Relaxed point defects in HfTl2O3 (Pnma)

Each is one defect in a periodic cell, named by the atoms that it adds and removes. Nearby atoms may have rearranged, and its site needn't be the most stable one. Unless it was free, the lattice is the bulk crystal's, which may come from another functional.

One O vacancy (Hf12O35Tl24, charge +2), loosely relaxed in r2SCAN:
71
Lattice="0 0 -10.0982 0 -11.8322 0 -13.1442 0 0" pbc="T T T"
Hf -11.912 -10.848 -9.981
O -12.327 -4.931 -9.791
Hf -11.807 -6.921 -9.665
Hf -11.807 -2.941 -9.663
O -12.388 -8.962 -9.513
O -12.388 -0.901 -9.512
O -2.599 -8.948 -9.146
O -2.544 -4.932 -9.111
O -2.597 -0.918 -9.145
Tl -5.063 -8.878 -8.735
Tl -5.043 -4.93 -8.733
Tl -5.061 -0.98 -8.736
O -11.107 -6.837 -7.845
O -11.11 -3.026 -7.842
Tl -8.692 -6.853 -7.631
Tl -8.693 -3.009 -7.632
Tl -2.036 -10.847 -7.48
Tl -2.071 -6.904 -7.486
Tl -2.071 -2.958 -7.487
Tl -9.246 -10.847 -7.363
O -4.383 -10.844 -7.181
O -4.437 -6.922 -7.182
O -4.437 -2.932 -7.182
Tl -11.894 -8.558 -6.294
Tl -11.7 -4.932 -6.301
Tl -11.893 -1.302 -6.293
O -9.415 -8.842 -5.983
O -9.262 -4.932 -6.035
O -9.415 -1.022 -5.985
Hf -5.25 -10.845 -5.452
Hf -5.259 -6.899 -5.413
O -5.847 -4.929 -5.353
Hf -5.259 -2.959 -5.414
O -5.829 -8.88 -5.299
O -5.83 -0.978 -5.296
O -7.436 -10.846 -5.238
Hf -7.894 -8.877 -4.759
O -7.351 -6.911 -4.84
O -7.353 -2.949 -4.844
Hf -7.895 -0.984 -4.758
Hf -7.882 -4.93 -4.687
O -3.981 -10.844 -4.002
O -3.943 -6.885 -4.016
O -3.942 -2.972 -4.018
Tl -1.525 -10.849 -3.683
Tl -1.496 -6.9 -3.708
Tl -1.495 -2.962 -3.709
O -8.535 -8.987 -2.935
O -8.597 -4.931 -2.87
O -8.538 -0.877 -2.935
Tl -10.936 -8.737 -2.759
Tl -10.938 -1.128 -2.758
Tl -10.98 -4.929 -2.503
Tl -4.519 -8.864 -2.419
Tl -4.445 -4.927 -2.402
Tl -4.519 -0.994 -2.42
O -2.028 -4.931 -2.158
O -2.121 -8.825 -2.148
O -2.122 -1.041 -2.148
O -10.662 -10.848 -1.27
Tl -8.038 -10.848 -1.323
Tl -7.93 -6.924 -1.344
Tl -7.93 -2.938 -1.345
O -10.429 -7.017 -0.895
O -10.427 -2.846 -0.891
O -0.568 -10.848 -0.697
Hf -1.283 -8.863 -0.417
O -0.63 -6.938 -0.363
Hf -1.216 -4.932 -0.4
O -0.629 -2.925 -0.363
Hf -1.283 -1.002 -0.418

One O vacancy (Hf12O35Tl24, charge +1, atomic moments summing to 0.4 μB), relaxed in r2SCAN:
71
Lattice="0 0 -10.0982 0 -11.8322 0 -13.1442 0 0" pbc="T T T"
Hf -11.895 -10.846 -9.822
O -12.402 -4.93 -9.659
Hf -11.834 -2.952 -9.651
Hf -11.835 -6.908 -9.647
O -12.428 -8.916 -9.534
O -12.427 -0.945 -9.535
O -2.621 -8.917 -9.105
O -2.584 -4.931 -9.078
O -2.618 -0.951 -9.104
Tl -5.1 -8.893 -8.679
Tl -5.066 -4.93 -8.726
Tl -5.099 -0.968 -8.68
O -11.033 -6.901 -7.868
O -11.028 -2.957 -7.874
Tl -8.915 -10.847 -7.805
Tl -8.623 -6.859 -7.687
Tl -8.62 -3.002 -7.689
Tl -2.063 -10.848 -7.452
Tl -2.069 -6.909 -7.464
Tl -2.069 -2.956 -7.462
O -4.436 -6.894 -7.181
O -4.437 -2.965 -7.181
O -4.409 -10.846 -7.149
Tl -11.638 -8.87 -6.479
Tl -11.635 -0.991 -6.484
Tl -11.658 -4.926 -6.352
O -9.18 -8.954 -6.17
O -9.177 -0.912 -6.171
O -9.202 -4.93 -6.074
Hf -5.241 -10.846 -5.384
O -5.849 -8.882 -5.419
Hf -5.266 -6.905 -5.416
O -5.843 -4.93 -5.363
Hf -5.265 -2.956 -5.415
O -5.849 -0.979 -5.419
O -7.322 -6.914 -4.757
O -7.32 -2.948 -4.752
Hf -7.882 -8.892 -4.74
Hf -7.879 -4.931 -4.681
Hf -7.882 -0.972 -4.74
O -7.267 -10.847 -4.637
O -3.934 -10.845 -3.983
O -3.951 -6.915 -4.016
O -3.948 -2.943 -4.018
Tl -1.488 -6.9 -3.671
Tl -1.485 -2.962 -3.671
Tl -1.476 -10.847 -3.637
O -8.749 -8.864 -2.992
O -8.751 -1 -2.993
O -8.688 -4.934 -2.905
Tl -11.104 -8.761 -2.694
Tl -11.106 -1.095 -2.698
Tl -11.056 -4.93 -2.539
Tl -4.507 -8.862 -2.398
Tl -4.48 -4.929 -2.42
Tl -4.508 -0.998 -2.399
O -2.126 -8.85 -2.122
O -2.085 -4.932 -2.128
O -2.128 -1.013 -2.122
Tl -8.092 -10.848 -1.509
Tl -8.03 -6.935 -1.411
Tl -8.03 -2.929 -1.414
O -10.662 -10.846 -1.131
O -10.507 -6.944 -0.928
O -10.506 -2.914 -0.933
O -0.619 -10.847 -0.537
Hf -1.294 -8.866 -0.374
O -0.668 -6.92 -0.363
Hf -1.262 -4.931 -0.366
O -0.666 -2.942 -0.368
Hf -1.294 -0.997 -0.376

One Hf vacancy (Hf11O36Tl24, charge -4), loosely relaxed in r2SCAN:
71
Lattice="0 0 -10.0982 0 -11.8322 0 -13.1442 0 0" pbc="T T T"
O -12.31 -8.856 -9.871
O -12.312 -1.004 -9.869
Hf -11.79 -6.919 -9.719
Hf -11.792 -2.94 -9.715
O -12.418 -4.93 -9.647
Tl -10.752 -10.849 -9.008
O -2.31 -8.921 -8.97
O -2.549 -4.934 -9.024
O -2.312 -0.937 -8.972
Tl -4.797 -8.959 -8.81
Tl -4.799 -0.902 -8.812
Tl -4.993 -4.932 -8.699
O -11.075 -6.907 -7.906
O -11.081 -2.952 -7.901
Tl -8.752 -7.094 -7.617
Tl -8.756 -2.767 -7.614
Tl -1.939 -6.949 -7.457
Tl -1.939 -2.909 -7.46
O -4.691 -10.847 -7.269
Tl -1.609 -10.844 -7.183
O -4.363 -6.963 -7.233
O -4.364 -2.897 -7.235
O -12.317 -10.847 -7.11
Tl -11.682 -4.934 -6.424
Tl -11.875 -8.766 -6.064
O -9.198 -4.933 -6.121
Tl -11.876 -1.094 -6.059
O -9.338 -8.714 -5.868
O -9.339 -1.142 -5.866
O -5.856 -4.931 -5.623
Hf -5.252 -6.904 -5.497
Hf -5.253 -2.957 -5.499
Hf -5.308 -10.846 -5.444
O -5.856 -8.862 -5.432
O -5.855 -0.999 -5.431
Hf -7.865 -4.931 -4.754
O -7.32 -10.847 -4.68
Hf -7.887 -8.849 -4.65
O -7.239 -6.875 -4.713
O -7.24 -2.986 -4.716
Hf -7.887 -1.013 -4.649
O -3.929 -10.846 -4.082
O -3.946 -6.833 -4.098
O -3.947 -3.029 -4.101
Tl -1.404 -6.866 -3.616
Tl -1.405 -2.997 -3.619
Tl -1.354 -10.846 -3.445
O -8.663 -4.929 -2.978
O -8.552 -8.752 -2.838
O -8.549 -1.111 -2.837
Tl -11.075 -8.973 -2.487
Tl -4.428 -8.856 -2.481
Tl -11.013 -4.926 -2.534
Tl -4.476 -4.93 -2.473
Tl -4.427 -1.005 -2.483
Tl -11.076 -0.891 -2.484
O -2.097 -8.654 -2.137
O -2.139 -4.928 -2.098
O -2.095 -1.21 -2.14
O -10.264 -10.847 -1.499
Tl -7.995 -10.847 -1.366
Tl -7.974 -6.859 -1.373
Tl -7.973 -3.001 -1.368
O -0.915 -10.846 -0.874
O -10.361 -6.782 -0.91
O -10.361 -3.074 -0.904
Hf -1.109 -8.933 -0.401
O -0.643 -6.871 -0.425
O -0.645 -2.99 -0.42
Hf -1.11 -0.928 -0.402
Hf -1.247 -4.931 -0.347

One Hf vacancy (Hf11O36Tl24, charge -3, atomic moments summing to 0.8 μB), relaxed in r2SCAN:
71
Lattice="0 0 -10.0982 0 -11.8322 0 -13.1442 0 0" pbc="T T T"
O -12.33 -8.871 -9.895
O -12.33 -0.99 -9.898
Hf -11.802 -6.925 -9.731
O -12.399 -4.931 -9.689
Hf -11.803 -2.935 -9.73
Tl -11.004 -10.847 -9.156
O -2.352 -8.937 -8.965
O -2.554 -4.934 -9.02
O -2.351 -0.924 -8.966
Tl -4.832 -8.956 -8.766
Tl -4.832 -0.903 -8.767
Tl -5.005 -4.93 -8.704
O -11.071 -6.925 -7.924
O -11.075 -2.931 -7.922
Tl -8.725 -7.048 -7.624
Tl -8.728 -2.81 -7.621
Tl -1.949 -6.936 -7.455
Tl -1.948 -2.925 -7.457
O -12.15 -10.849 -7.259
Tl -1.693 -10.845 -7.268
O -4.524 -10.846 -7.21
O -4.363 -6.949 -7.231
O -4.363 -2.908 -7.232
Tl -11.677 -4.931 -6.438
Tl -11.793 -8.743 -6.095
O -9.197 -4.932 -6.095
Tl -11.794 -1.118 -6.09
O -9.31 -8.696 -5.894
O -9.312 -1.158 -5.893
O -5.861 -4.93 -5.612
O -5.85 -8.864 -5.459
Hf -5.248 -6.9 -5.492
Hf -5.249 -2.959 -5.493
O -5.85 -0.996 -5.458
Hf -5.281 -10.846 -5.43
O -7.304 -10.846 -4.701
Hf -7.872 -8.855 -4.66
O -7.228 -6.88 -4.677
Hf -7.856 -4.931 -4.732
O -7.23 -2.98 -4.679
Hf -7.873 -1.005 -4.66
O -3.938 -6.837 -4.097
O -3.94 -3.024 -4.097
O -3.953 -10.845 -4.027
Tl -1.426 -6.867 -3.619
Tl -1.428 -2.997 -3.622
Tl -1.39 -10.847 -3.448
O -8.658 -4.932 -2.955
O -8.551 -8.824 -2.843
O -8.551 -1.038 -2.842
Tl -11.016 -4.93 -2.567
Tl -4.46 -8.835 -2.46
Tl -4.487 -4.93 -2.469
Tl -4.46 -1.026 -2.461
Tl -11.023 -8.994 -2.446
Tl -11.024 -0.865 -2.445
O -2.125 -8.659 -2.13
O -2.142 -4.93 -2.096
O -2.125 -1.206 -2.132
Tl -7.874 -10.847 -1.36
Tl -7.98 -6.876 -1.381
Tl -7.981 -2.986 -1.38
O -10.198 -10.844 -1.207
O -10.402 -6.829 -0.962
O -10.402 -3.032 -0.959
O -0.919 -10.848 -0.836
Hf -1.155 -8.931 -0.4
O -0.665 -6.879 -0.391
O -0.666 -2.984 -0.388
Hf -1.156 -0.933 -0.402
Hf -1.257 -4.932 -0.345

One Tl vacancy (Hf12O36Tl23, charge -1), loosely relaxed in r2SCAN:
71
Lattice="0 0 -10.0982 0 -11.8322 0 -13.1442 0 0" pbc="T T T"
O -12.422 -8.862 -9.799
Hf -11.833 -6.898 -9.758
O -12.443 -4.929 -9.76
Hf -11.835 -2.96 -9.758
O -12.421 -0.995 -9.802
Hf -11.829 -10.845 -9.717
O -2.618 -8.856 -9.088
O -2.632 -4.931 -9.109
O -2.617 -1.005 -9.087
Tl -5.104 -8.841 -8.732
Tl -5.113 -4.927 -8.7
Tl -5.104 -1.012 -8.731
O -11.019 -6.881 -7.995
O -11.021 -2.971 -7.995
O -11.165 -10.846 -7.935
Tl -8.661 -6.972 -7.601
Tl -8.665 -2.884 -7.599
Tl -2.11 -10.846 -7.481
Tl -2.063 -6.894 -7.498
Tl -2.065 -2.965 -7.497
O -4.521 -10.844 -7.252
O -4.436 -6.896 -7.206
O -4.438 -2.957 -7.206
Tl -11.625 -8.949 -6.447
Tl -11.628 -4.928 -6.442
Tl -11.626 -0.907 -6.446
O -9.155 -4.932 -6.021
O -9.297 -8.607 -5.859
O -9.299 -1.253 -5.858
Hf -5.338 -10.844 -5.478
O -5.897 -8.86 -5.504
O -5.859 -4.928 -5.494
O -5.897 -0.997 -5.503
Hf -5.27 -6.903 -5.436
Hf -5.271 -2.953 -5.436
O -7.328 -10.845 -4.697
Hf -7.885 -8.849 -4.626
Hf -7.844 -4.929 -4.624
Hf -7.887 -1.01 -4.627
O -7.205 -6.885 -4.522
O -7.205 -2.972 -4.521
O -3.994 -10.843 -4.099
O -3.933 -6.911 -4.059
O -3.931 -2.94 -4.06
Tl -1.504 -10.845 -3.706
Tl -1.46 -6.915 -3.67
Tl -1.459 -2.944 -3.67
O -8.699 -4.931 -2.87
O -8.634 -8.897 -2.819
O -8.633 -0.962 -2.819
Tl -11.02 -8.894 -2.628
Tl -11.059 -4.929 -2.641
Tl -11.02 -0.963 -2.63
Tl -4.51 -8.886 -2.464
Tl -4.499 -4.928 -2.454
Tl -4.51 -0.97 -2.463
O -2.133 -8.895 -2.159
O -2.133 -4.931 -2.173
O -2.134 -0.966 -2.159
Tl -8.028 -6.896 -1.356
Tl -8.03 -2.967 -1.357
Tl -8.064 -10.846 -1.254
O -10.486 -10.844 -1.02
O -10.503 -6.882 -1.043
O -10.504 -2.974 -1.043
Hf -1.3 -8.875 -0.39
O -0.725 -6.898 -0.416
Hf -1.309 -4.93 -0.401
O -0.725 -2.961 -0.417
Hf -1.3 -0.985 -0.391
O -0.735 -10.846 -0.347

One interstitial O atom (Hf12O37Tl24, charge -2), loosely relaxed in r2SCAN:
73
Lattice="0 0 -10.0982 0 -11.8322 0 -13.1442 0 0" pbc="T T T"
Hf -11.777 -2.953 -9.863
Hf -11.91 -10.926 -9.756
Hf -11.869 -6.947 -9.682
O -12.4 -4.951 -9.721
O -12.49 -8.915 -9.61
O -2.803 -1 -9.157
O -2.605 -8.987 -9.065
O -2.622 -4.973 -8.941
Tl -5.063 -8.981 -8.7
Tl -5.073 -4.912 -8.654
Tl -5.143 -0.954 -8.714
O -0.248 -0.014 -8.604
O -10.746 -10.873 -8.161
O -11.031 -2.792 -8.07
O -11.046 -6.901 -7.91
Tl -8.672 -6.906 -7.656
Tl -8.672 -2.839 -7.652
Tl -8.486 -10.907 -7.644
Tl -2.114 -2.77 -7.462
Tl -2.075 -6.995 -7.447
O -4.589 -10.876 -7.154
Tl -2.007 -10.8 -7.226
O -4.458 -6.955 -7.183
O -4.518 -2.926 -7.155
Tl -11.618 -9.035 -6.574
Tl -11.838 -0.817 -6.617
Tl -11.687 -4.819 -6.521
O -9.166 -8.901 -6.076
O -9.23 -4.881 -6.081
O -9.126 -0.983 -6.009
O -5.878 -4.929 -5.46
Hf -5.275 -6.898 -5.419
Hf -5.264 -2.961 -5.364
Hf -5.262 -10.858 -5.338
O -5.829 -8.874 -5.326
O -5.836 -0.999 -5.289
Hf -7.872 -8.879 -4.659
O -7.311 -6.901 -4.748
Hf -7.892 -4.932 -4.703
O -7.273 -10.843 -4.581
O -7.276 -2.978 -4.583
Hf -7.853 -0.991 -4.582
O -3.91 -10.844 -3.966
O -3.957 -6.825 -4.028
O -3.904 -3.01 -4.01
Tl -1.486 -6.833 -3.611
Tl -1.427 -2.913 -3.561
Tl -1.334 -10.869 -3.441
O -8.721 -8.815 -2.915
O -8.679 -5.034 -2.932
O -8.668 -0.992 -2.812
Tl -11.131 -8.852 -2.668
Tl -11.143 -0.891 -2.742
Tl -11.061 -5.033 -2.649
Tl -4.512 -8.855 -2.439
Tl -4.462 -4.901 -2.381
Tl -4.353 -0.986 -2.301
O -2.19 -8.678 -2.124
O -2.096 -4.862 -2.011
O -2.018 -1.067 -2.048
Tl -8.085 -6.933 -1.354
Tl -8.048 -3.016 -1.396
Tl -8.244 -10.815 -1.312
O -10.641 -10.716 -1.207
O -10.421 -3.272 -1.094
O -10.54 -6.971 -0.966
O -0.683 -10.762 -0.832
Hf -1.312 -8.892 -0.383
O -12.136 -1.07 -0.404
O -0.735 -6.902 -0.293
Hf -1.298 -4.909 -0.232
Hf -1.215 -0.899 -0.192
O -0.75 -2.933 -0.061

One interstitial O atom (Hf12O37Tl24, charge -1, atomic moments summing to 0.8 μB), loosely relaxed in r2SCAN:
73
Lattice="0 0 -10.0982 0 -11.8322 0 -13.1442 0 0" pbc="T T T"
Hf -11.872 -10.889 -9.758
Hf -11.796 -2.959 -9.844
Hf -11.87 -6.939 -9.69
O -12.409 -4.946 -9.739
O -12.49 -8.913 -9.616
O -2.785 -0.882 -9.132
O -2.581 -9.07 -9.019
O -2.61 -4.96 -8.908
Tl -5.06 -8.95 -8.656
Tl -5.159 -0.971 -8.678
Tl -5.07 -4.918 -8.647
O -0.245 -0.033 -8.538
O -10.735 -10.866 -8.156
O -11.009 -2.812 -8.073
O -11.028 -6.898 -7.931
Tl -8.466 -10.885 -7.672
Tl -8.65 -6.903 -7.676
Tl -8.639 -2.858 -7.687
Tl -2.095 -10.96 -7.506
Tl -2.046 -6.979 -7.415
Tl -2.079 -2.824 -7.44
O -4.435 -6.958 -7.18
O -4.487 -2.912 -7.162
O -4.401 -10.863 -7.073
Tl -11.599 -9.017 -6.566
Tl -11.728 -0.842 -6.553
Tl -11.66 -4.834 -6.517
O -9.15 -8.911 -6.099
O -9.209 -4.876 -6.107
O -9.096 -0.967 -6.06
O -5.864 -4.925 -5.469
Hf -5.268 -6.895 -5.419
Hf -5.255 -2.957 -5.374
Hf -5.235 -10.851 -5.285
O -5.814 -8.879 -5.346
O -5.817 -0.984 -5.315
O -7.301 -6.9 -4.758
Hf -7.867 -8.876 -4.675
Hf -7.885 -4.927 -4.716
O -7.25 -10.84 -4.577
O -7.266 -2.968 -4.609
Hf -7.846 -0.985 -4.613
O -3.965 -6.832 -4.013
O -3.912 -3.002 -4.005
O -3.97 -10.842 -3.852
Tl -1.501 -6.837 -3.587
Tl -1.446 -2.943 -3.568
Tl -1.425 -10.851 -3.459
O -8.7 -5.014 -2.956
O -8.735 -8.819 -2.94
O -8.7 -0.986 -2.862
Tl -11.137 -8.854 -2.688
Tl -11.085 -5.021 -2.671
Tl -11.152 -0.919 -2.722
Tl -4.558 -8.797 -2.377
Tl -4.497 -4.902 -2.379
Tl -4.418 -1.041 -2.272
O -2.217 -8.699 -2.094
O -2.126 -4.871 -1.996
O -2.059 -1.074 -2.047
Tl -8.213 -10.818 -1.353
Tl -8.106 -6.924 -1.378
Tl -8.076 -3.006 -1.426
O -10.626 -10.727 -1.189
O -10.477 -3.194 -1.126
O -10.564 -6.968 -0.995
O -0.684 -10.771 -0.803
Hf -1.315 -8.897 -0.371
O -0.76 -6.908 -0.26
O -12.196 -1.037 -0.301
Hf -1.313 -4.913 -0.228
Hf -1.23 -0.906 -0.245
O -0.772 -2.927 -0.065

One interstitial Hf atom (Hf13O36Tl24, charge +4), relaxed in r2SCAN:
73
Lattice="0 0 -10.0982 0 -11.8322 0 -13.1442 0 0" pbc="T T T"
O -10.25 -10.286 -9.966
O -10.251 -7.48 -9.967
Hf -11.849 -2.966 -9.684
O -12.62 -8.883 -9.579
O -12.43 -4.939 -9.595
O -12.432 -0.993 -9.594
Hf -12.063 -10.857 -9.458
Hf -12.063 -6.908 -9.459
O -2.76 -8.889 -9.271
O -2.638 -4.931 -9.143
O -2.64 -1.011 -9.143
Tl -5.159 -8.888 -8.853
Tl -5.045 -4.82 -8.793
Tl -5.046 -1.113 -8.792
Hf -10.241 -8.883 -8.336
Tl -8.168 -11.494 -7.924
Tl -8.164 -6.277 -7.924
O -11.069 -2.965 -7.894
Tl -8.695 -2.973 -7.791
Tl -2.174 -10.856 -7.629
O -11.454 -10.362 -7.627
O -11.453 -7.403 -7.628
Tl -2.176 -6.916 -7.628
Tl -2.029 -2.969 -7.466
O -4.487 -10.867 -7.287
O -4.489 -6.899 -7.291
O -4.403 -2.964 -7.176
O -8.855 -8.884 -6.931
Tl -11.648 -4.818 -6.256
Tl -11.644 -1.115 -6.253
O -9.184 -4.787 -6.152
O -9.181 -1.157 -6.152
Tl -12.91 -8.883 -6.017
Hf -5.254 -10.87 -5.505
Hf -5.254 -6.895 -5.508
O -5.843 -8.883 -5.379
O -5.838 -4.929 -5.389
Hf -5.222 -2.966 -5.404
O -5.839 -1.005 -5.389
O -7.403 -10.869 -5.161
O -7.403 -6.898 -5.167
Hf -7.89 -8.883 -5.129
Hf -7.864 -4.92 -4.744
Hf -7.864 -1.017 -4.742
O -7.271 -2.968 -4.63
O -3.957 -10.861 -4.089
O -3.956 -6.904 -4.092
O -3.9 -2.965 -4.02
Tl -1.532 -10.942 -3.727
Tl -1.532 -6.827 -3.729
Tl -1.469 -2.967 -3.697
O -8.657 -8.881 -3.331
O -8.634 -5.102 -2.952
O -8.634 -0.837 -2.949
Tl -4.472 -8.882 -2.526
Tl -4.514 -4.937 -2.46
Tl -4.514 -0.996 -2.459
Tl -10.945 -4.994 -2.445
Tl -10.944 -0.933 -2.441
Tl -10.82 -8.887 -2.262
O -2.095 -8.885 -2.295
O -2.149 -4.917 -2.179
O -2.15 -1.021 -2.177
Tl -7.705 -10.725 -1.66
Tl -7.711 -7.039 -1.655
Tl -7.911 -2.969 -1.46
O -10.537 -2.963 -1.021
O -0.717 -10.868 -0.458
Hf -1.375 -8.884 -0.493
O -0.717 -6.9 -0.458
Hf -1.318 -4.917 -0.433
O -0.648 -2.968 -0.444
Hf -1.319 -1.019 -0.433

One interstitial Hf atom (Hf13O36Tl24, charge +3, atomic moments summing to 0.4 μB), loosely relaxed in r2SCAN:
73
Lattice="0 0 -10.0982 0 -11.8322 0 -13.1442 0 0" pbc="T T T"
O -12.256 -4.959 -9.867
Hf -11.848 -10.816 -9.756
Hf -11.752 -2.948 -9.779
O -12.271 -0.946 -9.766
O -9.873 -10.298 -9.651
O -9.927 -7.401 -9.67
Hf -11.895 -6.924 -9.674
O -2.663 -8.886 -9.132
O -2.53 -4.887 -8.946
O -2.522 -1.017 -8.929
Tl -5.079 -8.88 -8.786
Tl -4.937 -4.792 -8.689
Tl -4.932 -1.144 -8.69
Hf -10.221 -8.864 -8.249
Tl -7.923 -11.385 -8.088
Tl -7.937 -6.355 -8.096
O -11.01 -2.987 -7.981
O -11.752 -10.22 -7.892
Tl -8.612 -2.973 -7.876
O -11.758 -7.489 -7.827
Tl -2.168 -10.824 -7.462
Tl -2.172 -6.922 -7.48
Tl -1.948 -2.965 -7.289
O -4.542 -10.865 -7.21
O -4.539 -6.898 -7.199
O -4.337 -2.972 -7.019
O -8.91 -8.876 -6.798
Tl -11.587 -4.865 -6.407
Tl -11.595 -1.041 -6.449
O -9.139 -1.03 -6.367
O -9.137 -4.923 -6.34
Tl -13.003 -8.869 -6.027
Hf -5.268 -10.869 -5.41
Hf -5.264 -6.903 -5.396
O -5.846 -8.886 -5.297
O -5.854 -4.942 -5.298
Hf -5.255 -2.973 -5.302
O -5.85 -1.004 -5.312
Hf -7.925 -8.889 -5.057
O -7.387 -10.852 -5.031
O -7.384 -6.926 -4.964
Hf -7.923 -1.003 -4.856
Hf -7.928 -4.945 -4.827
O -7.365 -2.974 -4.795
O -3.949 -10.861 -4.007
O -3.936 -6.911 -4.006
O -4.021 -2.969 -3.831
Tl -1.56 -10.969 -3.633
Tl -1.533 -6.819 -3.626
Tl -1.563 -2.955 -3.567
O -8.907 -8.929 -3.375
O -8.833 -5.007 -3.096
O -8.79 -0.923 -3.115
Tl -11.253 -9.397 -2.986
Tl -11.165 -4.684 -2.772
Tl -11.141 -1.096 -2.771
Tl -4.495 -8.884 -2.426
Tl -4.545 -4.992 -2.322
Tl -4.55 -0.949 -2.318
O -2.082 -8.88 -2.186
O -2.141 -4.931 -2.013
O -2.145 -0.991 -1.992
Tl -8.062 -10.767 -1.709
Tl -8.065 -7.056 -1.748
Tl -8.002 -2.952 -1.614
O -10.461 -2.915 -1.11
Hf -1.317 -8.873 -0.424
O -12.253 -8.849 -0.251
Hf -1.269 -4.91 -0.295
O -0.63 -2.951 -0.26
Hf -1.262 -0.991 -0.275
O -0.729 -10.833 -0.21
O -0.764 -6.902 -0.174

One interstitial Tl atom (Hf12O36Tl25, charge +3), loosely relaxed in r2SCAN:
73
Lattice="0 0 -10.0982 0 -11.8322 0 -13.1442 0 0" pbc="T T T"
Hf -11.832 -10.847 -9.787
O -12.405 -8.881 -9.801
Hf -11.83 -6.896 -9.752
O -12.419 -4.931 -9.754
Hf -11.83 -2.965 -9.751
O -12.406 -0.98 -9.798
Tl -6.64 -10.851 -9.579
O -2.616 -4.935 -8.998
O -2.598 -8.88 -8.941
O -2.594 -0.99 -8.932
Tl -5.071 -4.932 -8.778
Tl -4.814 -8.908 -8.477
Tl -4.809 -0.958 -8.477
O -11.024 -10.845 -7.999
O -10.993 -6.923 -7.989
O -10.992 -2.937 -7.989
Tl -8.636 -6.892 -7.707
Tl -8.634 -2.976 -7.708
Tl -8.813 -10.847 -7.578
Tl -1.832 -10.845 -7.352
Tl -1.979 -6.824 -7.395
Tl -1.978 -3.048 -7.391
O -4.449 -7.05 -7.267
O -4.445 -2.812 -7.265
O -4.231 -10.848 -7.057
Tl -11.712 -8.815 -6.46
Tl -11.659 -4.931 -6.46
Tl -11.712 -1.046 -6.46
O -9.165 -9.03 -6.091
O -9.179 -4.935 -6.091
O -9.165 -0.833 -6.093
O -5.872 -4.932 -5.566
O -5.884 -8.906 -5.537
Hf -5.302 -6.913 -5.468
Hf -5.302 -2.951 -5.468
O -5.883 -0.958 -5.536
Hf -5.224 -10.848 -5.343
Hf -7.848 -8.9 -4.699
Hf -7.872 -4.933 -4.696
Hf -7.848 -0.965 -4.7
O -7.279 -6.927 -4.644
O -7.28 -2.937 -4.65
O -7.207 -10.848 -4.513
O -3.989 -6.914 -4.093
O -3.991 -2.948 -4.091
O -3.996 -10.846 -3.892
Tl -1.513 -10.851 -3.571
Tl -1.494 -6.888 -3.626
Tl -1.495 -2.974 -3.623
O -8.737 -8.998 -2.926
O -8.708 -4.93 -2.938
O -8.736 -0.87 -2.927
Tl -11.193 -8.76 -2.698
Tl -11.11 -4.93 -2.681
Tl -11.195 -1.103 -2.698
Tl -4.514 -8.806 -2.375
Tl -4.523 -4.933 -2.448
Tl -4.517 -1.055 -2.375
O -2.155 -8.865 -2.059
O -2.158 -4.932 -2.091
O -2.159 -1.001 -2.053
Tl -8.363 -10.85 -1.722
Tl -8.085 -6.854 -1.397
Tl -8.087 -3.006 -1.397
O -10.551 -10.847 -1.152
O -10.541 -6.898 -1.082
O -10.542 -2.959 -1.082
O -0.736 -10.848 -0.301
Hf -1.318 -8.87 -0.313
O -0.745 -6.907 -0.283
Hf -1.322 -4.932 -0.332
O -0.745 -2.957 -0.282
Hf -1.319 -0.995 -0.309

One interstitial Tl atom (Hf12O36Tl25, charge +1), loosely relaxed in r2SCAN:
73
Lattice="0 0 -10.0982 0 -11.8322 0 -13.1442 0 0" pbc="T T T"
O -12.483 -8.83 -9.752
Hf -11.885 -10.779 -9.722
Hf -11.875 -6.882 -9.747
O -12.492 -4.906 -9.574
Hf -11.903 -2.92 -9.61
O -12.505 -0.929 -9.562
O -2.669 -8.84 -9.249
O -2.662 -4.893 -9.193
O -2.678 -0.936 -9.236
Tl -5.151 -8.818 -8.817
Tl -5.145 -4.9 -8.797
Tl -5.156 -0.942 -8.821
O -11.051 -6.948 -7.971
O -11.149 -10.741 -7.908
O -11.197 -2.904 -7.772
Tl -8.729 -2.917 -7.834
Tl -8.764 -10.882 -7.632
Tl -2.166 -10.771 -7.635
Tl -2.127 -6.892 -7.603
Tl -8.692 -6.847 -7.635
Tl -2.16 -2.915 -7.597
O -4.492 -10.792 -7.296
O -4.465 -6.876 -7.28
O -4.494 -2.906 -7.299
Tl -12.094 -5.192 -6.657
Tl -12.349 -0.68 -6.739
Tl -11.692 -8.825 -6.362
O -9.223 -8.849 -6.067
O -9.267 -4.738 -5.994
O -9.175 -1.095 -6.009
O -5.896 -4.886 -5.556
Hf -5.284 -10.801 -5.509
O -5.887 -8.829 -5.5
Hf -5.295 -6.855 -5.513
Hf -5.263 -2.925 -5.5
O -5.853 -0.951 -5.493
Tl -10.718 -2.821 -5.104
O -7.287 -10.811 -4.703
Hf -7.878 -8.836 -4.695
O -7.311 -6.852 -4.713
Hf -7.865 -4.877 -4.668
O -7.219 -2.924 -4.586
Hf -7.824 -0.956 -4.64
O -3.899 -2.941 -4.159
O -3.944 -10.798 -4.14
O -3.972 -6.837 -4.126
Tl -1.482 -10.81 -3.783
Tl -1.5 -6.834 -3.771
Tl -1.452 -2.937 -3.749
O -8.671 -8.838 -2.91
O -8.702 -4.878 -2.905
O -8.694 -0.957 -2.888
Tl -11.038 -8.851 -2.61
Tl -4.492 -8.828 -2.529
Tl -11.064 -4.89 -2.472
Tl -4.494 -4.873 -2.51
Tl -4.472 -0.958 -2.535
Tl -11.049 -0.91 -2.416
O -2.108 -8.827 -2.286
O -2.102 -0.972 -2.255
O -2.127 -4.867 -2.22
Tl -7.992 -10.787 -1.371
Tl -8.023 -6.865 -1.391
Tl -7.973 -2.919 -1.388
O -10.511 -6.861 -0.99
O -10.465 -10.795 -0.905
O -10.486 -2.913 -0.8
O -0.692 -10.813 -0.525
Hf -1.311 -8.832 -0.511
O -0.699 -6.852 -0.514
Hf -1.31 -4.886 -0.452
O -0.673 -2.917 -0.464
Hf -1.309 -0.949 -0.477
